Relaxed point defects in SiMg2 (Fm-3m)

Each is one defect in a periodic cell, named by the atoms that it adds and removes. Nearby atoms may have rearranged, and its site needn't be the most stable one. Unless it was free, the lattice is the bulk crystal's, which may come from another functional.

One interstitial Si atom (Mg32Si17, charge -2), loosely relaxed in r2SCAN:
49
Lattice="-6.3377 6.3377 -6.3377 6.3377 6.3377 -6.3377 -6.3377 -6.3377 -6.3377" pbc="T T T"
Si -5.576 6.333 -18.195
Si -3.079 6.336 -15.744
Mg -4.747 4.775 -14.18
Mg -1.539 4.829 -14.21
Mg -4.747 7.899 -14.182
Si -6.337 6.337 -12.677
Si -3.177 3.217 -12.644
Si -3.175 9.459 -12.646
Mg -1.41 1.555 -11.249
Mg -1.409 11.119 -11.245
Mg -7.84 -1.551 -11.098
Mg -7.841 1.549 -11.098
Mg -4.702 1.557 -11.115
Mg -4.769 4.77 -11.029
Mg -1.622 4.774 -11.048
Mg -4.768 7.905 -11.029
Mg -1.622 7.902 -11.048
Mg 1.877 1.895 -10.784
Mg 1.88 10.774 -10.784
Si -3.102 -0.001 -9.573
Si -6.319 -3.104 -9.55
Si -6.318 3.103 -9.548
Si -0.018 3.234 -9.467
Si -0.017 9.44 -9.466
Si -3.234 6.338 -9.442
Mg -8.215 -4.439 -8.231
Mg -8.211 4.444 -8.23
Mg -4.715 -1.566 -7.968
Mg -1.569 -1.569 -7.987
Mg -4.714 1.563 -7.968
Mg -1.567 1.566 -7.987
Mg -7.875 1.51 -7.874
Mg -1.634 4.779 -7.901
Mg 1.505 4.788 -7.918
Mg -1.632 7.896 -7.9
Mg 1.504 7.888 -7.918
Mg -4.926 -4.782 -7.77
Mg -4.925 4.782 -7.766
Si -3.161 -3.122 -6.37
Si -3.159 3.119 -6.372
Si -6.337 -0.001 -6.339
Si 0.001 6.337 -6.339
Mg -1.589 -1.562 -4.834
Mg -4.799 -1.51 -4.804
Mg -4.797 1.508 -4.805
Mg -1.589 1.562 -4.835
Mg 1.634 4.778 -4.778
Si -3.257 0.001 -3.272
Si -0.757 0.004 -0.817

One interstitial Si atom (Mg32Si17, charge -1, atomic moments summing to 0.3 μB), loosely relaxed in r2SCAN:
49
Lattice="-6.3377 6.3377 -6.3377 6.3377 6.3377 -6.3377 -6.3377 -6.3377 -6.3377" pbc="T T T"
Si -5.695 6.333 -18.116
Mg -7.908 4.762 -14.318
Mg -4.752 4.766 -14.183
Mg -4.752 7.908 -14.184
Si -6.337 6.337 -12.677
Si -3.173 9.469 -12.651
Si -3.175 3.207 -12.649
Mg -1.439 1.591 -11.215
Mg -1.44 11.082 -11.21
Mg -7.842 -1.551 -11.101
Mg -4.712 -1.56 -11.114
Mg -7.843 1.549 -11.101
Mg -4.712 1.558 -11.113
Mg -1.617 4.773 -11.05
Mg 1.536 4.825 -11.133
Mg 1.538 7.848 -11.134
Mg -1.616 7.902 -11.051
Mg -4.767 4.763 -11.035
Mg 1.864 1.898 -10.785
Mg 1.868 10.772 -10.784
Si -6.32 -3.098 -9.558
Si -3.109 -0.001 -9.566
Si -6.319 3.096 -9.557
Si -0.016 3.24 -9.458
Si -3.228 6.338 -9.45
Si -0.016 9.435 -9.458
Si -9.417 -0.001 -9.421
Mg -8.204 -4.436 -8.231
Mg -8.199 4.44 -8.23
Mg -4.72 -1.566 -7.965
Mg -4.719 1.564 -7.965
Mg -1.569 1.574 -7.981
Mg -7.874 -1.512 -7.882
Mg -7.872 1.512 -7.883
Mg -1.624 4.778 -7.902
Mg 1.507 4.787 -7.914
Mg -1.623 7.896 -7.902
Mg 1.506 7.888 -7.914
Mg -4.896 -4.745 -7.806
Mg -4.897 4.746 -7.8
Si -3.162 -3.132 -6.364
Si -3.161 3.129 -6.366
Si -6.337 -0.001 -6.339
Si 0.001 6.337 -6.339
Mg -1.584 -1.572 -4.831
Mg -1.583 1.571 -4.832
Mg 1.572 1.574 -4.698
Si -3.257 0 -3.257
Si -0.64 0.004 -0.897

One interstitial Mg atom (Mg73Si36, charge +2), relaxed in r2SCAN:
109
Lattice="0 -6.3377 12.6755 12.6755 0 6.3377 -6.3377 12.6755 0" pbc="T T T"
Mg 1.585 1.585 1.593
Mg -1.589 4.744 1.588
Mg -1.573 7.913 1.6
Mg -4.763 11.103 1.598
Si 3.171 -0.008 3.166
Si -0.002 3.17 3.176
Si -3.169 6.338 3.168
Si -0.01 9.508 3.164
Mg 1.598 -1.602 4.745
Mg -1.574 1.573 4.74
Mg 1.595 1.587 4.748
Mg -1.569 4.768 4.739
Mg -1.591 7.932 4.749
Mg 1.595 7.939 4.737
Mg 4.758 1.576 4.758
Mg 7.923 1.579 4.757
Mg 4.749 4.746 4.753
Mg 1.594 4.751 4.751
Mg -4.748 7.931 4.75
Mg 4.741 7.909 4.762
Mg -1.581 11.093 4.761
Mg 1.577 11.092 4.754
Si 0.03 -0.028 6.311
Si 6.338 0 6.338
Si 3.166 3.167 6.344
Si 9.506 3.176 6.328
Si 0.027 6.368 6.309
Si -3.168 9.5 6.348
Si 3.171 9.509 6.332
Si 12.646 0.028 6.365
Si -3.166 3.172 6.416
Si 6.312 6.309 6.365
Mg -1.489 1.495 7.829
Mg -1.494 4.847 7.828
Mg 1.597 -1.586 7.928
Mg 4.753 -1.579 7.919
Mg 7.918 -1.576 7.917
Mg 1.599 1.574 7.911
Mg 4.761 1.583 7.922
Mg 7.919 1.583 7.915
Mg 11.077 1.603 7.931
Mg 4.743 4.738 7.937
Mg 7.929 4.745 7.926
Mg 1.597 4.767 7.913
Mg -4.765 7.934 7.912
Mg -1.572 7.94 7.914
Mg 1.588 7.931 7.922
Mg 4.744 7.925 7.924
Mg 7.907 7.908 7.936
Mg 4.743 11.089 7.928
Si 0 -3.169 9.506
Si 3.164 0.011 9.506
Si 9.504 0.009 9.51
Mg -3.166 3.171 9.506
Si -0.082 3.171 9.508
Si 6.348 3.168 9.512
Si -3.171 6.255 9.509
Si 3.159 6.333 9.507
Si -0.006 9.503 9.503
Si 6.34 9.506 9.5
Mg 1.572 -4.739 11.106
Mg -1.572 -1.597 11.102
Mg 1.592 -1.59 11.087
Mg 4.738 -1.592 11.076
Mg 7.922 -1.591 11.08
Mg 11.091 -1.585 11.083
Mg 1.599 1.576 11.103
Mg 4.749 1.589 11.08
Mg 7.914 1.576 11.075
Mg 1.596 4.766 11.104
Mg 4.75 4.751 11.083
Mg 7.911 4.763 11.075
Mg -1.574 7.933 11.102
Mg 1.588 7.933 11.09
Mg 4.74 7.931 11.078
Mg -1.495 1.492 11.183
Mg -4.849 4.841 11.184
Mg -1.493 4.846 11.188
Si 6.31 -0.027 12.646
Si -3.171 3.166 12.597
Si 6.311 6.365 12.648
Si 3.167 -3.178 12.673
Si 9.509 -3.159 12.678
Si 0.028 -0.027 12.703
Si 3.169 3.169 12.675
Si 0.028 6.366 12.706
Mg 7.912 -1.595 14.249
Mg 11.104 -1.599 14.244
Mg 7.831 1.492 14.165
Mg 4.741 1.572 14.247
Mg 4.738 4.763 14.248
Mg 7.832 4.845 14.168
Mg 4.753 -4.746 14.27
Mg 7.938 -4.745 14.275
Mg 1.598 -1.594 14.273
Mg 4.75 -1.595 14.261
Mg 1.589 1.587 14.268
Mg 1.589 4.75 14.272
Mg -1.577 4.762 14.276
Mg 4.746 7.928 14.264
Si 6.344 -3.165 15.848
Si 3.179 0.005 15.843
Si 9.509 0.082 15.842
Si 6.418 3.168 15.842
Si 3.174 6.328 15.846
Mg 11.08 -4.751 17.423
Mg 7.91 -1.601 17.437
Mg 4.738 4.764 17.44
Mg 7.832 1.493 17.521

One Mg vacancy (Mg71Si36, charge -2), relaxed in r2SCAN:
107
Lattice="0 -6.3377 12.6755 12.6755 0 6.3377 -6.3377 12.6755 0" pbc="T T T"
Mg -1.582 4.753 1.62
Mg -1.585 7.92 1.577
Mg -4.753 11.3 1.588
Si 3.241 -0.073 3.24
Si -0.065 3.24 3.237
Si -3.19 6.366 3.174
Si 0.018 9.473 3.168
Mg 1.589 1.586 4.545
Mg 4.757 1.546 4.747
Mg 1.553 4.745 4.748
Mg 4.751 4.745 4.738
Mg 1.592 7.899 4.749
Mg 4.746 7.898 4.743
Mg 1.583 11.078 4.749
Mg 1.618 -1.581 4.757
Mg -1.575 1.619 4.752
Mg 7.927 1.593 4.753
Mg -1.602 4.776 4.778
Mg -4.764 7.94 4.767
Mg -1.588 7.92 4.764
Mg -1.56 11.067 4.778
Si 0.008 0.006 6.322
Si 3.17 3.168 6.311
Si 9.527 3.168 6.344
Si 6.345 6.346 6.341
Si 3.16 9.482 6.331
Si 6.37 0.001 6.357
Si -0.004 6.35 6.363
Si -3.17 9.487 6.371
Mg 1.577 -1.582 7.927
Mg 4.762 -1.584 7.923
Mg 7.946 -1.58 7.929
Mg -1.58 1.581 7.917
Mg 1.593 1.588 7.863
Mg 4.767 1.598 7.906
Mg 7.984 1.583 7.925
Mg 11.306 1.589 7.923
Mg 1.59 4.749 7.914
Mg -1.594 4.757 7.941
Mg 4.752 4.752 7.904
Mg 7.936 4.769 7.917
Mg -1.586 7.917 7.947
Mg 1.579 7.926 7.916
Mg 4.76 7.933 7.927
Mg 7.918 7.979 7.932
Mg 4.76 11.095 7.891
Mg -4.755 7.917 7.983
Si 0.002 -3.175 9.527
Si 3.174 0.024 9.478
Si 9.537 0.012 9.504
Si 0.002 3.163 9.499
Si 6.349 3.175 9.5
Si -3.181 6.338 9.536
Si 3.171 6.337 9.507
Si 0.02 9.51 9.499
Si 6.337 9.533 9.509
Mg -1.575 -1.592 11.101
Mg 1.618 -1.589 11.089
Mg 4.777 -1.562 11.072
Mg 7.941 -1.577 11.085
Mg 11.101 -1.567 11.088
Mg -1.586 1.581 11.1
Mg 1.579 1.575 11.077
Mg 4.759 1.589 11.078
Mg 7.941 1.589 11.091
Mg -4.79 4.752 11.1
Mg -1.599 4.758 11.101
Mg 1.566 4.752 11.089
Mg 4.753 4.756 11.089
Mg 7.916 4.762 11.096
Mg 1.575 7.919 11.098
Mg 4.752 7.937 11.09
Mg -1.591 7.951 11.098
Mg 1.582 -4.752 11.302
Si 3.236 -3.101 12.607
Si 9.499 -3.171 12.682
Si 0.005 -0.021 12.677
Si 6.36 0.017 12.666
Si -3.176 3.185 12.682
Si 3.163 3.158 12.666
Si 9.494 3.178 12.694
Si -0.027 6.337 12.677
Si 6.329 6.343 12.686
Mg 4.753 -1.596 14.223
Mg 1.568 4.741 14.248
Mg 4.544 -4.755 14.261
Mg 7.862 -4.765 14.255
Mg 1.586 -1.791 14.259
Mg 7.918 -1.587 14.266
Mg 11.1 -1.586 14.261
Mg 1.587 1.52 14.258
Mg 4.751 1.569 14.256
Mg 7.917 1.587 14.256
Mg -1.592 4.746 14.294
Mg 4.74 4.744 14.253
Mg 7.918 4.756 14.276
Mg 4.739 7.929 14.272
Si 6.321 -3.178 15.838
Si 3.167 -0.031 15.831
Si 9.505 0 15.845
Si 6.326 3.147 15.83
Si 3.14 6.331 15.821
Mg 11.089 -4.791 17.431
Mg 7.922 -1.596 17.429
Mg 7.928 1.591 17.434
Mg 4.733 4.73 17.409
Si 6.267 6.268 18.945
